Relaxed structures from a DFT study of these cases:
- W on Ga's site with added H near the interface of amorphous SiO2 on amorphous InGaZnO4
- W on Ga's site near the interface of amorphous SiO2 on amorphous InGaZnO4

They can include metastable forms and reference structures, such as a clean host or a free molecule. Learned potentials proposed many of the starting structures, and made any amorphous part.

A periodic cell (Ga19HIn20O150Si35WZn20, charge +2), relaxed in r2SCAN:
246
Lattice="11 0 0 0 11 0 0 0 26.3236" pbc="T T T"
Si 9.317 10.074 0.072
O 4.715 10.312 0.129
O 7.63 10.013 0.226
O 9.851 0.539 0.293
O 6.772 1.922 0.367
Zn 8.901 2.113 0.374
Zn 0.51 5.841 0.481
O 1.613 7.503 0.47
O 4.697 3.727 0.58
Ga 6.266 0.195 0.698
O 2.155 2.515 0.706
O 2.04 10.412 0.761
In 5.455 5.816 0.901
O 9.617 6.032 0.985
O 6.736 7.455 1.094
O 10.041 9.075 1.148
Ga 0.943 8.799 1.819
O 9.176 3.244 1.936
Zn 3.038 3.914 1.906
In 8.703 7.59 1.894
In 1.834 1.015 2.132
O 1.144 4.793 2.1
O 6.026 10.948 2.486
O 4.3 5.483 2.637
Zn 4.564 9.513 2.594
Ga 10.771 3.662 2.708
O 2.689 8.554 2.799
O 10.969 7.551 3.037
Zn 7.95 2.464 3.108
O 0.696 10.326 3.126
O 3.455 0.048 3.29
O 0.52 2.113 3.355
O 6.169 2.972 3.43
O 3.247 2.679 3.452
O 8.189 8.67 3.62
Zn 3.691 7.105 3.675
Ga 5.529 4.651 3.788
O 6.991 5.783 3.777
Zn 0.856 5.986 3.756
Zn 7.387 10.387 3.796
In 4.997 1.331 3.963
Ga 2.219 9.924 4.122
O 8.538 0.957 4.164
O 5.133 8.38 4.172
O 10.404 4.58 4.344
In 10.615 0.704 4.659
In 9.99 8.282 4.738
Zn 6.84 7.568 4.781
O 2.409 6.269 4.886
Ga 2.528 2.304 5.113
In 8.484 5.087 5.057
O 6.166 0.053 5.26
O 1.719 0.673 5.409
O 4.774 4.782 5.477
O 2.674 9.132 5.687
O 8.591 7.047 5.776
O 10.591 9.927 5.767
O 4.242 2.031 5.947
Zn 4.99 9.469 5.896
O 7.366 3.505 6.095
O 0.206 7.081 6.081
O 1.78 3.648 6.207
Zn 10.81 3.674 6.166
Ga 3.067 5.074 6.202
In 7.769 1.279 6.262
O 9.949 1.931 6.342
Ga 1.91 7.635 6.449
Ga 5.476 3.615 6.766
O 6.178 8.082 6.832
O 9.485 4.903 7.122
In 1.921 10.568 7.248
O 3.145 6.536 7.382
Ga 10.001 6.733 7.45
O 8.103 10.6 7.475
Zn 9.947 9.889 7.594
O 4.229 10.254 7.562
Ga 4.453 1.074 7.686
O 6.047 2.022 7.733
O 3.784 3.998 7.82
Ga 7.997 4.089 7.917
Zn 5.185 6.782 7.896
Ga 7.453 8.901 7.893
O 6.253 4.951 8.084
O 1.524 8.657 8.122
O 2.67 1.327 8.254
Zn 10.196 1.686 8.347
O 9.15 8.159 8.3
Ga 2.236 3.096 8.396
O 0.218 0.045 8.467
O 8.36 2.414 8.671
O 0.425 3.244 8.755
O 0.333 6.208 8.797
In 2.245 7.078 9.387
Ga 6.736 1.753 9.517
O 4.367 7.698 9.487
Zn 4.639 4.358 9.581
O 6.784 9.23 9.598
O 4.969 0.882 9.703
Ga 10.83 4.71 9.68
O 8.903 4.903 9.731
In 4.709 9.736 9.705
Zn 0.755 9.662 9.921
O 3.033 3.142 10.217
O 6.505 3.697 10.466
O 2.656 10.138 10.489
O 3.498 5.663 10.595
In 2.967 1.159 10.738
O 6.442 6.457 10.886
H 9.046 7.322 10.885
In 8.147 10.006 10.917
O 10.179 10.403 10.878
O 7.355 0.924 11.034
W 7.583 5.11 11.008
O 1.313 8.029 11.124
Ga 4.668 6.966 11.325
O 0.596 4.865 11.369
Zn 2.501 4.32 11.645
O 9.615 2.438 11.69
O 9.01 6.731 11.656
O 4.722 8.773 11.928
Ga 10.544 0.861 11.957
O 1.282 1.52 12.128
In 7.674 2.366 12.497
In 0.283 6.785 12.463
O 3.739 0.416 12.579
O 7.878 4.553 12.643
In 2.685 9.209 12.591
Zn 10.741 3.659 12.704
O 7.582 9.368 12.829
O 5.626 2.478 12.987
O 4.57 6.307 13.09
Si 4.862 1.098 13.511
Zn 8.454 7.726 13.45
Ga 5.718 9.07 13.517
O 9.852 10.938 13.507
O 2.906 4.412 13.552
O 2.096 7.095 13.565
O 10.346 8.3 13.645
O 10.407 5.319 13.707
O 5.986 10.989 13.848
Si 3.229 6.017 13.932
O 1.296 10.179 13.901
In 1.808 1.367 14.217
O 10.907 2.471 14.245
Si 10.746 9.759 14.213
Zn 7.924 10.899 14.207
O 8.234 1.86 14.428
O 6.597 7.63 14.354
O 4.048 9.169 14.52
In 4.796 3.753 14.563
O 3.968 1.788 14.701
O 6.32 4.947 15.073
Si 9.59 2.395 15.193
Si 9.789 5.334 15.197
O 8.539 6.39 15.184
Si 6.88 6.398 15.393
O 3.575 5.816 15.544
O 9.241 3.897 15.673
O 10.29 9.841 15.783
Si 4.064 9.534 16.114
O 1.693 1.707 16.198
O 10.954 5.811 16.185
O 9.858 1.397 16.426
O 5.4 10.407 16.37
O 7.902 10.734 16.463
O 2.778 10.358 16.613
O 4.327 3.712 16.829
Si 9.528 10.863 16.786
O 6.577 6.913 16.898
O 4.26 8.233 17.034
Si 3.545 5.172 17.051
Si 6.493 0.151 17.249
O 6.179 1.754 17.211
Si 2.365 0.787 17.305
O 2.043 4.955 17.558
Si 0.513 5.518 17.656
Si 5.327 7.326 17.838
Si 4.873 2.505 17.856
O 3.692 1.437 18.006
O 4.442 5.982 18.113
O 9.889 10.575 18.314
O 10.595 4.45 18.439
O 0.499 6.965 18.365
O 1.332 0.531 18.516
O 6.536 10.626 18.769
O 5.932 8.067 19.15
Si 10.879 0.538 19.202
O 10.125 1.965 19.245
O 5.312 3.184 19.244
O 2.578 8.044 19.589
Si 10.375 3.48 19.718
Si 1.133 7.337 19.789
Si 5.936 9.56 19.841
O 4.379 9.866 20.173
O 3.154 4.02 20.41
O 0.707 3.436 20.62
Si 4.739 3.863 20.599
O 9.133 4.023 20.616
O 1.327 5.971 20.61
O 0.187 8.358 20.598
O 0.075 10.976 20.689
O 5.33 5.356 20.816
Si 3.348 8.798 20.804
Si 1.787 4.512 21.094
O 6.73 9.697 21.226
Si 0.632 9.671 21.451
O 4.082 7.64 21.683
O 2.242 9.617 21.654
O 5.053 2.957 21.895
Si 5.043 6.386 22.034
Si 8.861 3.935 22.21
O 6.483 6.966 22.416
O 7.602 2.985 22.509
O 1.938 4.615 22.692
Si 6.828 10.338 22.735
O 6.137 0.799 22.808
O 8.925 8.001 22.761
Si 6.158 2.397 22.935
O 10.234 3.445 22.908
O 8.556 5.387 22.895
O 10.957 9.665 22.9
O 8.427 10.568 22.985
Si 7.888 6.844 23.159
O 4.388 5.514 23.259
Si 9.461 9.4 23.4
O 6.178 9.389 23.849
Si 2.95 5.034 23.869
O 5.778 2.855 24.456
Si 10.616 3.479 24.483
O 2.409 6.346 24.669
O 0.765 2.381 24.773
O 3.019 3.699 24.804
O 7.642 6.886 24.772
O 2.88 9.089 25.031
O 9.554 9.301 24.997
O 2.995 0.92 25.119
O 10.934 4.962 25.103
O 9.152 3.21 25.183
Si 2.261 2.373 25.406
In 8.747 5.275 25.636
In 6.287 8.428 25.608
Si 2.811 7.574 25.657
Si 3.141 10.468 25.878
Si 5.968 3.22 26.026
O 4.368 7.28 26.131
O 6.888 4.563 26.23

A periodic cell (Ga19HIn20O150Si35WZn20, charge +1, net moment 1 μB), relaxed in r2SCAN:
246
Lattice="11 0 0 0 11 0 0 0 26.3236" pbc="T T T"
Si 9.327 10.069 0.121
O 4.754 10.294 0.052
O 7.632 9.962 0.173
O 6.734 1.892 0.376
O 9.779 0.537 0.469
O 1.543 7.478 0.513
Zn 8.861 2.144 0.597
O 4.64 3.749 0.555
Zn 0.444 5.778 0.619
Ga 6.293 0.162 0.702
O 2.147 2.52 0.727
O 2.11 10.438 0.808
In 5.382 5.805 0.875
O 9.533 6.016 0.999
O 6.602 7.489 1.165
O 9.993 9.019 1.198
In 8.6 7.556 1.889
Ga 0.928 8.703 1.906
Zn 3.005 3.884 1.964
In 1.905 1.008 2.188
O 9.091 3.194 2.189
O 1.079 4.739 2.237
O 6.077 10.776 2.466
O 4.319 5.414 2.654
Zn 4.643 9.362 2.658
O 2.742 8.443 2.823
Ga 10.705 3.611 2.904
O 6.04 2.837 3.08
O 0.021 7.455 3.104
O 0.769 10.242 3.136
O 3.538 10.929 3.302
O 0.523 2.04 3.404
O 3.191 2.543 3.433
Zn 7.908 2.449 3.481
Ga 5.593 4.5 3.709
Zn 3.706 6.988 3.733
O 8.19 8.501 3.696
Zn 7.432 10.252 3.804
In 5.069 1.214 3.941
O 7.044 5.611 3.956
Zn 0.831 5.889 3.965
Ga 2.293 9.828 4.134
O 8.629 0.733 4.185
O 5.173 8.225 4.231
O 10.349 4.522 4.539
In 10.687 0.562 4.651
In 10.003 8.139 4.789
Zn 6.865 7.395 4.862
O 2.491 6.135 4.995
Ga 2.584 2.207 5.143
O 6.2 10.899 5.237
O 1.802 0.553 5.401
O 7.357 2.963 5.428
O 4.8 4.505 5.378
In 8.311 4.894 5.51
O 2.747 9.012 5.693
O 10.694 9.781 5.769
O 4.302 1.875 5.903
O 8.669 6.93 5.907
Zn 5.065 9.369 5.921
O 0.295 6.977 6.103
In 7.94 1.1 6.302
O 10.126 1.794 6.326
O 1.907 3.551 6.307
Zn 10.874 3.595 6.263
Ga 3.264 4.956 6.292
Ga 2.015 7.507 6.495
Ga 5.703 3.363 6.582
O 6.233 7.981 6.88
In 2.016 10.456 7.234
O 6.812 4.7 7.319
O 9.562 4.734 7.335
O 8.23 10.386 7.416
O 3.312 6.443 7.451
Ga 10.076 6.6 7.47
O 6.173 1.759 7.598
Zn 10.079 9.734 7.613
O 4.284 10.138 7.601
Ga 4.506 0.964 7.659
O 4.042 3.872 7.851
Ga 7.554 8.736 7.929
Zn 5.255 6.817 8.092
O 1.658 8.561 8.135
O 2.74 1.252 8.199
Zn 10.364 1.591 8.33
Ga 2.363 3.031 8.349
O 9.266 8.048 8.341
O 8.503 2.182 8.505
Ga 8.053 4.004 8.507
O 0.338 10.92 8.466
O 0.503 6.091 8.729
O 0.547 3.17 8.777
Ga 6.801 1.569 9.397
In 2.313 7.002 9.44
O 6.692 6.281 9.468
Ga 10.842 4.65 9.635
O 6.839 9.206 9.594
O 4.997 0.816 9.712
Zn 4.783 4.073 9.73
O 4.356 7.713 9.658
In 4.748 9.714 9.778
O 6.62 3.441 9.909
O 8.998 4.88 9.94
Zn 0.882 9.699 10.001
O 3.063 3.106 10.188
O 3.652 5.573 10.605
O 2.767 10.182 10.714
O 7.565 0.817 10.894
In 3.043 1.191 10.894
W 7.632 5.954 10.95
In 8.285 9.836 10.909
O 10.256 10.436 10.856
O 1.345 8.048 11.085
O 0.58 5.015 11.31
O 9.716 2.605 11.462
Zn 2.427 4.333 11.536
Ga 4.76 6.859 11.453
O 8.882 7.229 11.592
H 6.388 6.99 11.781
Ga 10.526 0.983 11.851
In 7.701 2.7 11.863
O 1.221 1.685 11.971
O 4.639 8.661 12.104
O 5.677 2.609 12.417
O 7.383 4.794 12.396
In 0.136 6.921 12.353
Zn 10.654 3.874 12.614
In 2.622 9.052 12.75
O 7.513 9.525 12.821
O 3.557 1.113 12.973
O 4.456 5.81 13.163
O 9.828 0.122 13.408
O 2.09 6.944 13.434
Si 5.023 1.563 13.53
O 2.376 4.232 13.473
Zn 8.428 7.938 13.517
O 10.164 5.536 13.618
O 10.317 8.455 13.592
Ga 5.679 9.271 13.576
O 5.89 0.197 13.686
Zn 7.851 0.252 13.825
O 1.269 10.251 13.754
In 5.74 4.245 13.939
In 1.877 2.038 13.997
O 8.157 2.193 14.009
Si 2.997 5.694 13.957
O 10.825 2.721 14.147
Si 10.734 9.936 14.117
O 6.58 7.821 14.417
O 3.996 9.278 14.549
O 4.884 2.542 14.784
Si 9.428 2.608 14.973
Si 9.723 5.511 15.182
O 8.613 6.71 15.372
O 9.06 4.085 15.537
O 6.369 5.314 15.48
O 3.33 5.693 15.535
Si 6.959 6.769 15.611
O 10.263 10.034 15.677
O 2.044 2.04 15.972
O 0.003 5.747 16.122
Si 3.986 9.726 16.124
O 9.668 1.579 16.189
O 5.316 10.627 16.292
O 7.828 10.818 16.425
Si 9.439 0.042 16.639
O 2.674 10.546 16.553
O 6.595 7.388 17.048
O 4.355 3.787 17.061
Si 3.518 5.146 17.06
O 4.177 8.48 17.116
Si 6.455 0.224 17.245
Si 2.407 1.045 17.162
O 6.256 1.824 17.372
Si 0.517 5.547 17.64
O 2.021 4.949 17.658
Si 4.915 2.568 17.941
Si 5.213 7.518 17.898
O 3.731 1.468 18.015
O 4.387 6.141 18.003
O 1.198 0.994 18.228
O 9.864 10.8 18.163
O 0.532 7.032 18.285
O 10.508 4.586 18.47
O 6.443 10.567 18.723
Si 10.848 0.75 19.052
O 9.996 2.107 19.285
O 5.72 8.106 19.325
O 5.335 3.13 19.405
O 2.578 8.131 19.607
Si 1.131 7.408 19.728
Si 10.289 3.617 19.753
Si 5.85 9.633 19.903
O 4.322 9.994 20.323
O 3.101 4.023 20.421
O 0.204 0.058 20.456
O 0.14 8.424 20.501
O 0.628 3.539 20.642
O 1.321 6.049 20.569
Si 4.684 3.881 20.664
O 9.09 4.17 20.713
O 5.232 5.398 20.856
Si 3.307 8.862 20.867
Si 1.751 4.587 21.078
O 6.716 9.793 21.248
Si 0.573 9.757 21.328
O 2.151 9.633 21.692
O 4.034 7.7 21.753
O 4.956 3.033 22.012
Si 4.99 6.434 22.075
Si 8.812 3.984 22.297
O 6.463 6.965 22.438
O 7.535 3.038 22.533
O 1.899 4.705 22.677
O 10.804 9.837 22.724
Si 6.734 10.375 22.782
O 6.056 0.843 22.858
O 8.883 8.044 22.867
Si 6.096 2.442 22.986
O 10.158 3.44 23.007
O 8.521 5.413 23.074
O 8.31 10.607 23.128
Si 7.831 6.893 23.249
O 4.345 5.579 23.322
Si 9.421 9.481 23.43
O 6.054 9.376 23.833
Si 2.895 5.067 23.883
O 5.76 2.899 24.507
Si 10.57 3.429 24.58
O 2.328 6.36 24.698
O 0.737 2.338 24.815
O 2.952 3.713 24.789
O 7.555 6.938 24.859
O 9.713 9.42 25.011
O 3.001 0.935 25.132
O 2.817 9.094 25.066
O 10.908 4.912 25.198
O 9.131 3.153 25.321
Si 2.244 2.376 25.429
In 8.707 5.259 25.622
In 6.163 8.468 25.635
Si 2.729 7.579 25.687
Si 3.152 10.479 25.888
Si 5.949 3.211 26.08
O 4.287 7.282 26.156
O 6.877 4.551 26.311

A periodic cell (Ga19HIn20O150Si35WZn20, charge +1, net moment 1 μB), relaxed in r2SCAN:
246
Lattice="11 0 0 0 11 0 0 0 26.3236" pbc="T T T"
O 6.86 4.547 0.005
Si 9.312 10.065 0.107
O 4.726 10.288 0.072
O 7.616 9.95 0.168
O 9.756 0.536 0.446
O 6.716 1.888 0.38
O 1.532 7.477 0.518
Zn 8.859 2.146 0.593
O 4.618 3.75 0.561
Zn 0.438 5.779 0.597
Ga 6.277 0.155 0.69
O 2.14 2.511 0.746
O 2.086 10.419 0.844
In 5.357 5.802 0.879
O 9.53 6.038 0.979
O 6.566 7.495 1.167
O 9.985 9.031 1.199
In 8.572 7.559 1.861
Ga 0.927 8.72 1.896
Zn 3.009 3.879 1.98
O 9.106 3.269 2.134
In 1.929 1.011 2.218
O 1.097 4.758 2.219
O 6.077 10.777 2.462
O 4.317 5.421 2.674
Zn 4.671 9.352 2.675
O 2.771 8.439 2.821
Ga 10.72 3.635 2.88
O 6.016 2.856 3.055
O 0.041 7.481 3.112
O 0.769 10.226 3.197
O 3.558 10.928 3.346
O 0.501 2.042 3.353
Zn 7.902 2.534 3.408
O 3.184 2.53 3.459
Ga 5.605 4.515 3.723
O 8.167 8.492 3.661
Zn 7.517 10.282 3.716
Zn 3.712 6.986 3.765
Zn 0.857 5.912 3.939
In 5.106 1.218 3.956
O 7.051 5.63 3.961
O 8.639 0.819 4.065
Ga 2.321 9.798 4.128
O 5.168 8.237 4.281
O 10.394 4.546 4.524
In 10.688 0.612 4.64
In 9.989 8.178 4.765
Zn 6.887 7.411 4.874
O 2.48 6.141 5.024
Ga 2.636 2.185 5.191
O 6.312 10.897 5.215
O 7.38 3.001 5.364
O 4.809 4.489 5.388
O 1.756 0.578 5.462
In 8.341 4.903 5.514
O 2.684 9.04 5.719
O 10.112 9.945 5.754
O 4.346 1.834 5.931
O 8.699 6.932 5.902
Zn 5.145 9.402 5.934
O 0.295 7.141 6.126
In 7.961 1.092 6.169
O 10.076 1.855 6.314
O 1.953 3.543 6.332
Zn 10.919 3.636 6.253
Ga 3.289 4.966 6.31
Ga 2.035 7.525 6.543
Ga 5.752 3.37 6.588
O 6.313 8.044 6.897
O 6.861 4.717 7.3
O 9.612 4.759 7.327
In 2.16 10.502 7.293
O 3.353 6.465 7.45
Ga 10.075 6.65 7.455
O 6.319 1.82 7.563
O 4.347 10.146 7.572
Zn 10.052 9.872 7.671
Ga 4.685 0.961 7.756
O 8.049 10.648 7.805
O 4.1 3.895 7.878
Zn 5.333 6.826 8.099
Ga 7.555 8.743 8.058
O 1.723 8.612 8.201
O 2.897 1.256 8.316
Zn 10.429 1.675 8.304
O 9.308 8.166 8.304
Ga 2.458 3.034 8.375
O 0.404 10.997 8.404
Ga 8.053 3.996 8.53
O 8.589 2.221 8.68
O 0.535 6.148 8.698
O 0.643 3.204 8.775
Ga 7.261 0.86 9.155
O 6.915 6.524 9.356
In 2.371 6.996 9.461
O 5.338 0.687 9.608
Ga 10.905 4.689 9.598
O 4.417 7.684 9.655
O 6.898 9.213 9.714
Zn 4.836 4.064 9.782
O 9.085 4.913 9.905
Zn 0.956 9.644 9.949
In 4.808 9.674 9.886
O 6.733 3.949 10.034
O 3.149 3.086 10.229
O 3.617 5.572 10.61
O 2.835 10.173 10.694
O 10.333 10.329 10.776
O 7.818 0.626 10.923
In 2.95 1.177 10.894
W 7.62 5.844 10.861
O 1.401 8.025 11.111
In 8.456 9.497 11.051
O 0.6 5.001 11.3
O 9.691 2.603 11.395
Ga 4.774 6.792 11.484
In 7.639 2.645 11.614
Zn 2.44 4.311 11.559
O 8.825 7.241 11.558
Ga 10.444 0.942 11.72
H 6.393 6.876 11.735
O 1.151 1.64 11.912
O 4.643 8.602 12.118
O 5.66 2.55 12.267
O 7.457 4.784 12.428
In 0.172 6.886 12.359
Zn 10.578 3.859 12.561
In 2.628 8.995 12.79
O 3.514 1.151 12.95
O 7.522 9.427 12.91
O 4.48 5.722 13.161
O 9.819 0.086 13.299
Si 5.022 1.554 13.435
O 2.121 6.888 13.437
O 2.365 4.184 13.484
O 10.31 8.432 13.53
O 5.843 0.152 13.556
Zn 7.815 0.272 13.587
O 10.157 5.523 13.602
Zn 8.42 7.812 13.578
Ga 5.679 9.221 13.604
O 1.261 10.23 13.737
O 8.119 2.176 13.891
In 5.896 4.2 13.885
In 1.803 1.998 13.96
Si 3.025 5.628 13.962
O 10.784 2.705 14.101
Si 10.711 9.921 14.053
O 6.505 7.74 14.453
O 3.978 9.25 14.556
O 5.003 2.524 14.701
Si 9.366 2.565 14.89
Si 9.697 5.457 15.16
O 8.582 6.663 15.355
O 9 4.041 15.471
O 6.34 5.248 15.518
O 3.323 5.673 15.543
Si 6.919 6.706 15.64
O 10.206 10.013 15.6
O 2.075 1.99 15.924
O 9.596 1.54 16.112
O 10.964 5.677 16.118
Si 3.974 9.701 16.132
O 5.291 10.627 16.265
O 7.796 10.752 16.477
Si 9.398 0.008 16.591
O 2.652 10.498 16.578
O 4.339 3.748 17.048
Si 2.403 1.02 17.142
Si 3.506 5.11 17.057
O 6.595 7.321 17.09
O 4.197 8.459 17.121
Si 6.425 0.196 17.248
O 6.248 1.799 17.382
O 2.003 4.905 17.648
Si 0.496 5.493 17.631
Si 4.903 2.54 17.937
Si 5.203 7.477 17.917
O 3.724 1.435 18.004
O 4.358 6.108 18.014
O 9.892 10.775 18.099
O 1.188 1.026 18.203
O 0.505 6.983 18.271
O 10.491 4.537 18.471
O 6.365 10.541 18.728
Si 10.842 0.726 19.011
O 9.967 2.064 19.281
O 5.306 3.109 19.405
O 5.688 8.072 19.351
O 2.537 8.086 19.608
Si 1.087 7.365 19.718
Si 10.266 3.572 19.752
Si 5.797 9.607 19.913
O 4.269 9.956 20.337
O 0.203 0.014 20.405
O 3.073 4.005 20.428
O 0.092 8.382 20.485
O 0.603 3.495 20.649
O 1.27 6.01 20.57
Si 4.657 3.858 20.664
O 9.066 4.131 20.71
O 5.211 5.372 20.862
Si 3.259 8.817 20.871
Si 1.716 4.554 21.082
Si 0.53 9.721 21.301
O 6.667 9.784 21.257
O 2.098 9.578 21.699
O 3.99 7.662 21.762
O 4.93 3.016 22.016
Si 4.959 6.406 22.079
Si 8.788 3.959 22.294
O 6.427 6.948 22.448
O 7.512 3.014 22.541
O 1.868 4.682 22.683
O 10.744 9.837 22.686
Si 6.683 10.361 22.79
O 6.015 0.832 22.883
O 8.849 8.026 22.866
Si 6.068 2.43 22.994
O 10.138 3.424 23.004
O 8.492 5.393 23.065
O 8.257 10.584 23.149
Si 7.802 6.87 23.247
O 4.318 5.552 23.329
Si 9.382 9.466 23.422
O 5.992 9.363 23.836
Si 2.865 5.05 23.885
O 5.737 2.901 24.514
Si 10.546 3.418 24.577
O 2.299 6.348 24.699
O 0.708 2.327 24.837
O 2.922 3.7 24.801
O 7.532 6.92 24.859
O 9.699 9.406 25.001
O 2.789 9.09 25.08
O 2.965 0.919 25.156
O 10.887 4.901 25.194
O 9.101 3.149 25.309
Si 2.217 2.366 25.446
In 8.688 5.247 25.624
In 6.136 8.452 25.627
Si 2.709 7.568 25.684
Si 3.124 10.466 25.91
Si 5.929 3.209 26.087
O 4.268 7.267 26.143

A periodic cell (Ga19HIn20O150Si35WZn20, charge +4), relaxed in r2SCAN:
246
Lattice="11 0 0 0 11 0 0 0 26.3236" pbc="T T T"
Si 9.37 10.07 0.143
O 4.69 10.273 0.25
O 7.704 10.068 0.265
O 6.768 1.888 0.364
Zn 8.814 2.097 0.398
O 9.958 0.545 0.544
Zn 0.544 5.772 0.488
O 1.685 7.411 0.525
O 4.663 3.659 0.634
Ga 6.264 0.168 0.743
O 2.001 2.4 0.69
O 1.941 10.297 0.722
In 5.475 5.789 0.958
O 9.642 5.981 1.016
O 6.773 7.447 1.119
O 10.088 9.024 1.155
In 0.863 0.842 1.599
O 9.174 3.221 1.946
Zn 2.988 3.659 1.925
In 8.734 7.558 1.906
Ga 1.039 8.688 1.863
O 1.166 4.747 2.132
O 6.128 10.979 2.538
Ga 10.751 3.69 2.739
O 4.362 5.554 2.681
Zn 4.595 9.611 2.654
O 2.737 8.627 2.829
O 0.02 7.497 3.05
O 0.638 10.294 3.121
O 0.476 2.073 3.244
Zn 7.993 2.45 3.168
O 3.565 0.139 3.358
O 6.243 2.986 3.491
O 8.247 8.668 3.624
O 3.48 3.007 3.675
Zn 3.746 7.166 3.673
Ga 5.473 4.616 3.841
Zn 0.936 5.951 3.777
O 6.995 5.744 3.851
Zn 7.449 10.389 3.862
In 5.064 1.368 4.02
Ga 2.249 10.118 4.07
O 8.591 0.973 4.237
O 5.192 8.426 4.207
O 10.411 4.563 4.393
In 10.663 0.764 4.718
In 10.059 8.306 4.725
Zn 6.877 7.553 4.778
O 2.474 6.301 4.897
Ga 2.633 2.353 5.149
In 8.489 5.081 5.125
O 6.245 0.086 5.32
O 1.743 0.763 5.414
O 4.859 4.846 5.579
O 2.633 9.223 5.641
O 8.659 7.057 5.77
O 10.604 9.96 5.768
Zn 5.046 9.501 5.901
O 4.305 2.051 6.032
O 7.428 3.504 6.15
O 0.266 7.104 6.072
Zn 10.884 3.724 6.24
Ga 3.135 5.115 6.225
In 7.826 1.319 6.349
O 1.862 3.69 6.279
O 10.028 1.981 6.372
Ga 1.969 7.686 6.407
O 6.222 8.081 6.846
Ga 5.537 3.651 6.852
O 9.529 4.931 7.181
In 1.975 10.598 7.239
O 3.191 6.588 7.375
Ga 10.054 6.766 7.431
O 8.149 10.606 7.51
Zn 9.997 9.917 7.599
O 4.264 10.261 7.558
Ga 4.513 1.079 7.73
O 6.104 2.035 7.781
O 3.889 4.057 7.941
Zn 5.254 6.755 7.92
Ga 7.505 8.9 7.88
Ga 8.05 4.11 8.018
O 6.355 4.989 8.09
O 1.563 8.685 8.117
O 2.714 1.349 8.277
O 9.21 8.188 8.266
Zn 10.277 1.715 8.369
Ga 2.338 3.136 8.425
O 0.275 0.067 8.469
O 8.446 2.398 8.64
O 0.515 3.276 8.771
O 0.39 6.234 8.787
In 2.295 7.097 9.357
O 4.397 7.712 9.484
Ga 6.776 1.838 9.565
O 6.827 9.155 9.597
O 4.988 0.854 9.716
Ga 10.884 4.739 9.66
In 4.763 9.738 9.7
Zn 4.817 4.248 9.769
O 8.957 4.885 9.801
Zn 0.787 9.661 9.906
O 3.067 3.131 10.277
O 6.551 3.536 10.494
O 2.681 10.126 10.479
O 3.498 5.671 10.588
In 2.98 1.145 10.723
O 6.373 6.327 10.761
In 8.192 9.928 10.895
O 10.199 10.386 10.862
O 7.4 0.838 10.998
O 1.368 8.031 11.133
W 7.866 5.485 11.165
Ga 4.672 6.96 11.303
O 0.601 4.91 11.373
O 9.61 2.465 11.643
Zn 2.506 4.347 11.637
O 8.887 6.831 11.746
Ga 10.51 0.882 11.915
O 4.752 8.761 11.927
O 1.268 1.484 12.112
In 7.567 2.462 12.282
O 3.769 0.392 12.549
In 0.359 6.822 12.488
In 2.725 9.257 12.577
Zn 10.722 3.679 12.661
O 7.768 4.584 12.701
O 7.575 9.38 12.826
O 5.577 2.498 13.097
O 4.636 6.31 13.085
Si 4.832 1.081 13.537
Ga 5.715 9.111 13.521
O 9.866 10.959 13.485
O 2.903 4.448 13.55
O 2.157 7.121 13.598
Zn 8.5 7.849 13.553
O 10.385 8.319 13.646
O 10.381 5.372 13.669
Si 3.292 6.04 13.926
O 1.316 10.183 13.892
O 5.976 10.997 13.874
Zn 7.922 0.002 14.123
In 1.73 1.353 14.219
O 10.901 2.541 14.221
H 6.981 4.742 14.158
Si 10.764 9.79 14.206
O 8.214 1.946 14.255
O 6.596 7.72 14.465
O 4.048 9.187 14.52
In 4.644 3.684 14.628
O 3.874 1.714 14.715
O 6.408 4.982 14.929
Si 9.534 2.435 15.1
Si 9.811 5.355 15.177
O 8.56 6.44 15.209
O 3.707 5.762 15.53
Si 6.93 6.502 15.455
O 9.171 3.941 15.592
O 10.296 9.877 15.763
Si 4.065 9.531 16.123
O 1.632 1.661 16.204
O 10.974 5.792 16.168
O 9.778 1.439 16.336
O 5.39 10.408 16.397
O 7.891 10.732 16.438
O 2.777 10.333 16.644
Si 9.513 10.905 16.75
O 4.414 3.724 16.827
O 6.523 6.74 16.967
O 4.295 8.197 16.997
Si 3.561 5.157 17.067
O 6.197 1.74 17.241
Si 6.506 0.132 17.265
Si 2.35 0.772 17.311
O 2.049 4.883 17.477
Si 0.537 5.493 17.645
Si 4.897 2.487 17.889
Si 5.291 7.303 17.892
O 3.68 1.463 17.976
O 4.376 5.982 18.173
O 0.593 6.942 18.336
O 9.889 10.622 18.271
O 10.599 4.46 18.438
O 1.345 0.533 18.543
O 6.567 10.6 18.782
Si 10.875 0.555 19.195
O 10.125 1.983 19.224
O 5.943 8.056 19.16
O 5.305 3.193 19.266
O 2.631 8.004 19.613
Si 10.373 3.489 19.722
Si 1.169 7.326 19.786
Si 5.955 9.552 19.868
O 4.398 9.856 20.181
O 3.154 4.056 20.414
O 0.208 8.372 20.542
O 0.706 3.437 20.622
Si 4.734 3.876 20.627
O 9.129 4.029 20.62
O 1.305 5.973 20.64
O 0.048 10.979 20.678
Si 3.371 8.79 20.828
O 5.35 5.36 20.854
Si 1.779 4.512 21.111
O 6.731 9.673 21.265
Si 0.64 9.676 21.416
O 2.248 9.624 21.634
O 4.111 7.65 21.732
O 5.023 2.952 21.914
Si 5.055 6.38 22.084
Si 8.851 3.942 22.213
O 7.567 3.028 22.527
O 6.489 6.953 22.512
O 1.93 4.581 22.712
O 6.142 0.804 22.813
Si 6.844 10.348 22.761
Si 6.138 2.402 22.949
O 10.21 3.41 22.91
O 8.596 5.398 22.916
O 8.931 8.03 22.852
O 10.98 9.658 22.87
O 8.444 10.598 22.979
Si 7.919 6.841 23.214
O 4.38 5.483 23.283
Si 9.492 9.452 23.408
Si 2.948 4.982 23.888
O 6.224 9.428 23.924
O 5.75 2.841 24.479
Si 10.603 3.406 24.477
O 0.746 2.284 24.732
O 2.412 6.279 24.715
O 2.999 3.636 24.822
O 7.699 6.86 24.836
O 9.664 9.488 25.009
O 10.927 4.868 25.143
O 2.937 9.022 25.069
O 2.993 0.853 25.158
O 9.144 3.122 25.192
Si 2.237 2.307 25.391
In 6.314 8.38 25.626
In 8.752 5.206 25.675
Si 2.86 7.504 25.683
Si 3.138 10.407 25.925
Si 5.929 3.187 26.05
O 4.427 7.213 26.12
O 6.865 4.523 26.27
